Relaxed structures: amorphous Bi53La38Ti9 oxide

A learned potential made each cell by melting and quenching, and DFT then relaxed it at 0 K.

A cell of the glass, with its volume free (Bi21La15O62Ti4), relaxed in r2SCAN+rVV10:
102
Lattice="12.1809 0 0 0 12.1809 0 0 0 12.1809" pbc="T T T"
O 8.033 11.083 0.128
La 8.206 3.659 0.171
O 5.977 4.418 0.622
O 3.718 3.088 0.658
Ti 7.353 9.352 0.691
O 7.089 1.611 0.954
O 3.464 6.52 0.974
O 10.444 3.146 1.141
O 0.34 9.16 1.122
O 9.17 5.753 1.189
O 5.888 8.163 1.245
O 12.127 5.675 1.436
O 0.792 0.856 1.521
O 8.703 8.518 1.456
O 4.241 0.418 1.749
La 2.129 4.625 1.798
O 3.743 9.913 1.838
Bi 7.991 0.057 2.004
O 6.594 10.618 2.108
La 1.574 10.946 2.152
La 5.349 2.666 2.386
Bi 7.68 6.492 2.538
Bi 11.368 1.555 2.614
La 3.886 7.751 2.809
O 7.957 4.223 3.149
La 10.642 4.88 3.119
Bi 11.688 8.401 3.128
O 0.34 3.251 3.188
Bi 4.874 11.322 3.252
O 11.617 10.635 3.388
O 3.399 3.483 3.59
O 6.401 0.797 3.664
O 1.557 8.623 3.724
O 2.752 6.002 3.828
O 5.393 6.181 3.936
O 9.171 6.756 4.033
O 2.619 11.727 4.214
Ti 4.212 4.984 4.611
O 12.115 0.925 4.656
O 11.919 6.393 4.663
La 1.784 2.278 4.945
O 5.623 3.541 4.9
Bi 7.663 4.302 5.247
Bi 8.891 10.21 5.307
O 10.09 4.189 5.44
O 10.965 8.876 5.37
Bi 0.1 11.094 5.364
La 1.713 7.211 5.758
Bi 6.277 1.173 5.886
O 8.039 2.289 5.891
Bi 10.292 6.88 5.972
Bi 3.563 11.201 6.167
O 7.527 11.646 6.242
O 3.656 5.477 6.263
O 0.783 3.754 6.416
O 10.344 11.304 6.449
O 2.477 9.444 6.507
O 2.38 0.696 6.722
Ti 11.225 3.655 6.822
O 8.613 8.948 6.918
O 12.124 7.346 7.501
O 10.871 2.081 7.623
La 8.975 0.793 7.842
O 10.916 4.933 8.104
O 4.978 8.403 8.231
O 6.632 1.21 8.329
La 4.542 6.095 8.324
La 10.789 9.315 8.352
Bi 0.409 0.424 8.539
Bi 3.887 1.514 8.508
O 2.439 7.12 8.541
O 3.953 11.579 8.599
Bi 8.665 5.423 8.75
O 6.762 6.443 8.75
La 7.138 8.734 8.772
La 2.979 9.407 8.917
O 0.694 10.364 8.902
Bi 0.639 5.923 8.959
O 9.35 7.447 9.119
O 9.426 11.085 9.245
O 1.943 1.642 9.346
O 8.865 1.379 10.422
O 4.234 4.893 10.421
O 11.936 0.626 10.532
Bi 6.724 0.976 10.486
O 4.34 1.759 10.648
O 6.595 3.084 10.634
O 12.033 6.957 10.692
O 8.948 5.22 10.773
O 10.862 9.464 10.888
O 3.967 8.811 11.144
O 7.466 8.591 11.189
Bi 10.077 11.806 11.153
Bi 0.696 8.974 11.271
Ti 4.91 3.59 11.433
La 9.63 7.421 11.573
La 2.055 1.482 11.726
Bi 5.015 7.014 11.789
O 2.318 11.192 11.88
Bi 11.515 4.486 11.956
O 1.163 3.572 12.063
Bi 4.33 10.748 12.137

A cell of the glass, with its volume free (Bi21La15O60Ti3), relaxed in r2SCAN+rVV10:
99
Lattice="12.1314 0 0 0 12.1314 0 0 0 12.1314" pbc="T T T"
Ti 6.747 7.772 0.029
Bi 5.166 2.484 0.127
Bi 0.903 3.573 0.098
O 11.961 9.489 0.081
O 7.038 9.55 0.054
La 3.845 6.248 0.316
Bi 3.47 10.107 0.293
O 1.614 5.527 0.544
O 1.1 0.306 0.884
O 10.469 11.678 0.886
Bi 10.04 1.832 1.016
Bi 9.897 9.186 1.003
O 10.59 7.025 1.142
O 11.113 3.772 1.284
O 3.898 11.992 1.421
O 5.94 7.044 1.48
La 0.831 7.746 1.505
Ti 2.609 1.127 1.733
O 1.563 2.891 2.035
Bi 6.85 10.859 2.25
O 4.131 2.256 2.472
O 3.511 7.021 2.736
O 8.126 9.262 2.678
O 5.201 9.627 2.688
O 1.764 9.695 2.655
O 10.96 9.226 2.817
La 12.026 11.418 2.846
O 10.9 1.495 2.958
Bi 3.255 4.125 3.04
O 1.977 0.519 3.404
O 1.038 6.215 3.404
Bi 5.404 7.718 3.522
La 12.043 3.4 3.767
Bi 3.215 10.717 3.919
Bi 5.958 2.015 4.045
O 5.151 4.041 4.204
O 7.248 11.488 4.259
Ti 2.388 7.111 4.375
Bi 11.3 7.05 4.54
O 2.112 3.428 4.639
O 4.579 0.712 4.933
O 3.636 8.537 4.853
La 8.959 9.757 4.89
O 10.957 11.198 4.972
O 0.996 7.937 5.417
O 11.385 5.167 5.528
O 3.041 5.991 5.616
O 2.1 11.156 5.788
La 2.37 1.402 5.909
O 12.094 2.112 5.917
Bi 10.193 0.886 5.971
O 6.571 2.488 6.095
O 10.432 8.341 6.104
O 6.991 9.084 6.153
La 6.07 11.405 6.315
La 4.972 4.528 6.469
La 0.227 10.06 6.648
O 8.705 11.314 6.797
Bi 9.428 4.233 7.099
La 3.328 7.941 7.236
O 3.083 3.451 7.259
La 1.094 4.923 7.271
O 4.714 9.853 7.576
O 11.177 12.102 7.682
O 4.76 0.796 7.81
O 5.239 6.512 7.804
O 9.397 2.257 7.926
Bi 6.544 8.702 8.182
Bi 6.624 1.815 8.273
O 11.144 4.361 8.255
Bi 10.239 7.368 8.309
O 1.954 9.544 8.284
O 1.655 6.775 8.422
O 1.867 1.055 8.484
O 8.512 5.608 8.507
O 5.818 3.711 8.551
O 8.736 8.788 8.688
O 11.264 9.418 8.702
Bi 9.505 10.866 8.73
La 11.648 2.093 8.95
O 6.982 10.913 8.867
La 3.324 11.298 8.916
Bi 3.136 2.636 9.261
O 1.286 3.643 9.437
La 6.456 5.578 9.697
La 0.956 8.385 10.058
O 10.997 7.103 10.41
O 5.833 1.401 10.476
O 4.772 10.748 10.774
O 2.047 10.691 10.94
Bi 6.696 11.48 10.88
O 5.448 7.386 10.978
O 11.167 1.772 11.28
O 5.065 4.448 11.44
O 8.066 6.662 11.492
Bi 12.119 11.568 11.452
Bi 10.041 5.766 11.708
O 2.452 8.01 11.895
O 3.099 2.191 12.021

A cell of the glass, with its volume free (Bi21La15O62Ti4), relaxed in r2SCAN+rVV10:
102
Lattice="12.1067 0 0 0 12.1067 0 0 0 12.1067" pbc="T T T"
La 1.836 7.9 0.022
O 11.754 0.682 0.193
O 3.757 6.597 0.173
La 1.312 2.623 0.286
O 10.953 3.927 0.448
Bi 5.991 3.845 0.599
La 5.575 8.182 0.553
O 6.54 5.881 0.655
O 5.548 0.612 0.825
O 3.408 9.448 0.933
O 3.447 3.275 1.047
O 1.303 5.118 0.98
Ti 11.674 5.475 0.952
O 8.216 11.934 1.207
La 9.904 1.876 1.263
Bi 8.535 6.148 1.35
O 2.459 0.64 1.414
O 7.878 3.285 1.408
O 7.852 8.121 1.812
Bi 9.38 10.096 1.804
Bi 0.514 11.454 1.871
O 11.538 9.244 2.31
Bi 4.025 1.783 2.417
La 3.24 5.344 2.413
O 0.142 2.435 2.525
O 10.582 11.885 2.476
O 5.356 3.936 2.635
O 11.185 6.196 2.607
O 1.869 7.475 2.574
O 5.614 9.677 2.597
La 6.449 11.703 2.945
O 4.754 7.241 3.059
Bi 3.601 9.133 3.131
O 9.536 2.269 3.489
O 7.783 5.836 3.484
Bi 0.072 7.765 3.636
O 8.514 10.517 3.696
O 2.66 2.779 3.802
O 0.968 0.082 3.865
La 7.35 3.488 3.879
Ti 1.02 1.908 3.971
Bi 6.777 7.739 3.964
Bi 10.718 4.051 4.441
Bi 9.542 0.326 4.525
O 7.48 0.945 4.617
O 4.774 0.131 4.725
O 2.24 5.244 4.917
O 12.006 2.59 5.314
O 4.498 9.198 5.318
O 5.763 3.402 5.572
O 11.421 5.689 5.837
Bi 3.317 11.167 5.798
O 9.114 3.669 5.86
O 6.189 6.702 5.861
La 3.44 3.327 6.112
Bi 4.049 7.204 6.127
O 2.112 1.184 6.201
Ti 1.116 5.765 6.245
O 1.47 7.494 6.598
Bi 0.196 0.338 6.674
La 6.259 0.743 6.74
O 9.312 0.526 7.024
Bi 6.537 4.84 7.089
Bi 9.722 6.776 7.323
O 4.474 5.108 7.485
O 4.507 11.282 7.452
O 1.477 4.702 7.668
Bi 9.138 10.612 7.741
O 4.593 2.116 7.794
Bi 9.461 2.756 7.784
O 7.37 2.571 8.008
O 0.817 10.89 8.004
O 3.99 7.945 8.113
O 7.19 11.035 8.154
O 11.964 1.428 8.441
O 9.905 5.047 8.46
O 8.038 7.515 8.508
La 1.692 8.814 8.627
O 11.097 7.691 8.757
Bi 2.029 2.354 9.001
La 5.333 9.738 9.023
Bi 5.476 2.519 9.634
O 6.495 5.098 9.563
La 12.083 5.386 9.597
O 9.879 10.72 9.697
La 4.014 5.954 9.797
Ti 7.345 6.668 9.971
O 1.812 6.821 9.974
O 5.164 0.393 10.103
O 3.625 3.55 10.117
La 12.036 11.809 10.138
O 3.239 9.735 10.183
O 0.716 3.418 10.286
O 5.84 7.625 10.323
O 2.009 0.877 10.583
Bi 10.444 8.543 10.656
O 0.307 9.484 10.8
O 8.623 6.902 11.239
Bi 6.988 0.021 11.42
O 6.11 10.245 11.423
O 11.572 6.745 11.709
La 3.633 11.509 11.657

A cell of the glass, with its volume free (Bi21La15O60Ti3), relaxed in r2SCAN+rVV10:
99
Lattice="12.0773 0 0 0 12.0773 0 0 0 12.0773" pbc="T T T"
O 10.06 6.201 0.11
La 3.759 11.797 0.131
O 0.883 10.248 0.627
O 5.492 9.743 0.829
La 7.734 10.838 0.871
Bi 11.519 11.934 0.865
Ti 9.158 2.317 1.137
O 8.793 8.563 1.173
O 7.91 1.064 1.324
O 12.054 4.335 1.379
O 8.298 3.821 1.615
Bi 11.608 6.414 1.607
La 8.015 6.078 1.67
O 2.763 8.504 1.729
Bi 4.799 8.03 1.752
Bi 3.53 4.337 1.949
O 10.486 1.751 2.3
O 3.382 11.404 2.354
O 5.058 1.406 2.682
O 2.647 2.66 2.756
O 10.985 11.091 2.803
O 9.988 6.429 2.928
O 5.411 4.398 3.012
La 1.379 10.173 3.155
Ti 3.261 0.911 3.331
Bi 6.612 2.636 3.449
La 0.306 2.891 3.399
O 2.546 5.459 3.38
La 9.797 8.954 3.423
O 7.832 10.338 3.371
O 0.059 8.216 3.517
O 1.415 0.508 3.592
Bi 5.763 10.935 3.614
O 4.786 8.969 3.77
O 7.436 6.529 3.866
Bi 9.886 0.437 4.207
O 11.785 4.792 4.655
Bi 5.495 6.452 4.705
La 1.225 6.647 4.901
O 3.73 0.544 5.019
O 11.374 1.451 5.18
O 8.398 3.811 5.226
La 9.586 5.837 5.263
O 1.549 2.778 5.434
O 1.633 10.071 5.495
O 10.123 10.763 5.496
O 5.982 2.366 5.562
O 9.418 8.159 5.552
O 5.914 10.804 5.722
Bi 3.465 3.635 5.751
La 1.524 0.484 6.142
O 3.145 7.249 6.083
La 3.895 9.406 6.131
O 6.174 7.822 6.26
O 5.729 5.18 6.529
La 7.874 9.632 6.543
O 11.621 6.415 6.768
Bi 11.384 9.688 6.822
Bi 7.225 3.652 6.898
Bi 0.123 3.833 6.88
O 2.044 4.846 6.944
La 5.307 0.645 7.176
O 3.558 2.31 7.33
O 8.21 5.742 7.481
O 3.376 11.401 7.608
Ti 6.737 6.776 7.741
O 0.241 11.336 7.873
O 0.877 2.013 8.129
O 7.228 11.43 8.087
O 9.746 9.855 8.288
La 2.996 6.551 8.359
O 7.314 8.273 8.527
O 3.964 8.789 8.462
Bi 11.318 6.713 8.801
Bi 2.215 10.28 8.984
O 12.048 4.769 9.088
O 5.475 6.438 9.123
O 5.426 1.91 9.22
O 1.086 7.67 9.167
Bi 8.79 11.335 9.48
Bi 0.06 0.837 9.642
La 2.969 2.583 9.591
O 3.425 4.816 10.024
O 2.034 0.137 10.151
La 5.609 8.881 10.238
O 7.781 9.908 10.704
O 0.829 2.444 10.977
Bi 5.179 5.487 10.983
O 3.312 9.821 10.975
Bi 6.152 1.904 11.168
Bi 9 8.021 11.202
Bi 11.457 3.952 11.284
O 5.98 11.914 11.426
O 7.101 7.079 11.532
O 9.958 2.38 11.554
O 4.174 7.242 11.585
O 4.114 2.059 11.726
Bi 1.885 8.508 11.878
O 9.922 11.11 11.954

A cell of the glass, with its volume free (Bi21La15O62Ti4), relaxed in r2SCAN+rVV10:
102
Lattice="12.03 0 0 0 12.03 0 0 0 12.03" pbc="T T T"
O 1.569 5.658 0.01
Bi 5.924 0.8 0.125
O 7.461 3.006 0.083
O 0.689 0.281 0.176
Bi 8.605 6.706 0.238
La 3.878 6.993 0.231
O 9.862 8.438 0.222
O 4.622 2.688 0.53
Bi 10.841 11.43 0.51
Bi 2.626 1.695 0.681
La 0.096 7.728 0.663
O 7.067 8.094 0.831
O 6.655 10.742 0.751
O 3.926 12.008 0.818
O 2.174 8.634 0.925
O 10.162 3.868 1.179
O 5.74 5.398 1.197
Bi 0.243 4.176 1.332
La 8.835 2.021 1.838
Bi 8.147 9.654 1.81
La 4.776 9.915 2.106
O 11.774 10.032 2.089
O 6.586 1.2 2.155
O 11.691 6.009 2.165
O 10.578 0.549 2.282
O 4.435 7.742 2.379
La 5.724 3.386 2.608
O 8.789 6.814 2.554
O 2.434 1.145 2.927
O 7.954 3.787 3.15
La 6.363 6.818 3.17
O 6.721 9.287 3.387
La 0.515 11.962 3.488
Bi 9.612 5.157 3.598
Bi 11.404 8.689 3.848
Bi 4.147 0.606 4.177
O 5.579 4.966 4.417
O 4.598 2.569 4.614
O 0.608 10.032 4.924
O 9.864 9.591 4.951
O 8.131 5.944 5.088
Bi 2.646 8.292 5.091
O 4.219 9.926 5.056
Bi 3.59 4.898 5.291
O 10.713 6.925 5.384
O 2.614 0.214 5.541
O 11.716 0.871 5.454
O 4.313 7.005 5.539
Bi 7.869 0.836 5.784
O 8.995 2.77 5.841
O 1.638 6.333 5.798
Bi 8.839 7.789 6.008
Bi 6.117 9.765 5.963
Bi 1.384 1.855 6.41
La 6.852 4.333 6.355
O 5.789 11.843 6.394
O 11.5 4.135 6.473
La 11.281 10.973 6.817
Bi 11.948 6.21 6.972
O 8.958 11.718 7.145
Ti 10.04 3.353 7.211
O 4.421 4.627 7.206
O 2.522 8.825 7.153
O 7.004 2.01 7.31
La 3.462 11.047 7.524
O 1.143 0.201 7.787
O 6.779 6.326 7.755
O 3.954 1.506 7.863
O 9.004 4.651 7.921
O 11.882 8.865 7.944
O 5.345 9.166 7.861
O 9.514 7.304 8.002
La 4.302 7.011 8.092
Ti 5.713 1.167 8.42
O 1.383 2.946 8.465
O 10.407 2.339 8.72
Ti 8.155 6.234 8.874
Ti 1.416 8.682 8.915
Bi 3.367 3.005 9.247
O 2.039 7.001 9.185
O 10.791 11.385 9.288
O 5.698 11.638 9.283
Bi 8.854 0.229 9.426
O 2.714 9.939 9.441
La 0.329 1.223 9.846
O 5.737 2.378 9.752
La 10.169 8.864 9.804
Bi 0.69 5.212 10.119
O 8.359 10.336 10.113
O 7.817 4.971 10.246
O 8.07 7.583 10.17
O 5.019 7.102 10.269
La 6.219 9.324 10.319
O 2.692 1.389 10.494
O 0.492 8.961 10.582
O 10.887 6.105 10.723
La 9.606 3.538 10.804
O 0.046 3.399 11.221
Bi 5.97 4.244 11.246
O 9.741 1.194 11.496
Bi 2.44 10.306 11.592
O 4.408 9.368 11.84

A cell of the glass, with its volume free (Bi21La15O60Ti3), relaxed in r2SCAN+rVV10:
99
Lattice="11.9223 0 0 0 11.9223 0 0 0 11.9223" pbc="T T T"
O 5.096 4.663 0.037
O 1.32 7.356 0.267
O 9.87 10.599 0.534
O 5.361 1.676 0.63
La 6.663 6.175 0.785
O 9.167 6.771 0.829
O 3.098 10.661 0.848
O 9.893 1.288 0.882
O 6.057 11.001 1.068
O 4.228 7.448 1.203
O 1.187 0.838 1.596
Ti 2.486 7.102 1.622
Bi 10.446 8.482 1.596
Bi 1.125 10.58 1.672
Bi 11.526 2.21 1.829
La 3.956 3.69 1.836
O 7.815 4.233 1.968
O 2.186 5.358 2.068
Bi 4.588 9.866 2.131
Ti 5.763 0.807 2.241
O 8.49 9.167 2.208
Bi 9.702 5.317 2.668
La 9.17 11.568 2.681
O 5.343 5.417 2.866
O 2.252 8.225 3.022
O 7.298 0.875 3.143
O 5.143 2.267 3.228
O 4.588 11.701 3.327
O 10.611 7.228 3.444
O 10.956 9.908 3.372
O 10.83 1.215 3.623
O 8.002 6.309 3.651
O 1.71 10.986 3.801
Bi 6.917 4.482 3.976
Bi 2.663 0.945 4.059
La 4.435 7.174 4.207
O 6.16 9.031 4.228
O 9.612 4.235 4.64
Bi 1.371 4.564 4.625
La 8.709 8.558 4.578
O 3.296 3.66 4.785
La 0.595 8.014 4.788
O 8.883 11.004 5.087
O 2.459 6.31 5.177
La 11.643 11.136 5.287
La 5.988 1.283 5.362
O 0.985 1.325 5.662
O 5.644 5.902 5.732
La 10.431 2.425 5.82
O 3.629 0.667 5.938
O 11.873 6.047 5.868
Ti 5.89 9.538 5.937
O 4.21 8.786 6.201
O 10.532 8.79 6.207
O 1.18 9.573 6.513
O 6.169 11.229 6.508
O 8.152 1.653 6.581
Bi 9.779 5.961 6.625
O 5.728 3.112 6.699
O 0.951 3.839 6.656
Bi 4.281 4.608 6.653
O 7.219 8.616 6.718
O 10.617 0.224 7.124
Bi 8.549 11.539 7.133
Bi 2.291 1.957 7.252
O 9.898 4.021 7.508
Bi 2.982 9.937 7.656
Bi 1.185 5.764 7.813
O 8.202 5.984 8.303
La 7.499 3.608 8.358
O 11.128 6.629 8.402
La 11.295 9.077 8.39
La 6.267 7.286 8.526
O 5.483 5.102 8.687
O 1.605 0.727 8.845
O 1.701 8.649 8.987
O 4.457 8.773 8.997
O 1.189 4.209 9.299
Bi 11.103 3.058 9.371
O 9.031 2.429 9.916
O 9.66 8.861 10.009
O 6.149 2.414 10.061
Bi 4.187 4.113 10.175
O 3.006 6.046 10.237
La 9.383 6.422 10.323
Bi 3.09 8.178 10.579
O 7.482 11.734 10.66
Bi 5.534 0.473 10.771
O 10.828 4.602 10.813
O 6.973 7.629 10.787
O 7.727 4.779 10.926
Bi 10.458 0.11 10.997
Bi 1.897 0.954 11.051
O 0.026 1.992 11.22
O 0.517 11.189 11.292
La 1.098 4.972 11.529
La 7.891 9.63 11.547
Bi 7.814 2.832 11.669
O 2.549 3.233 11.89
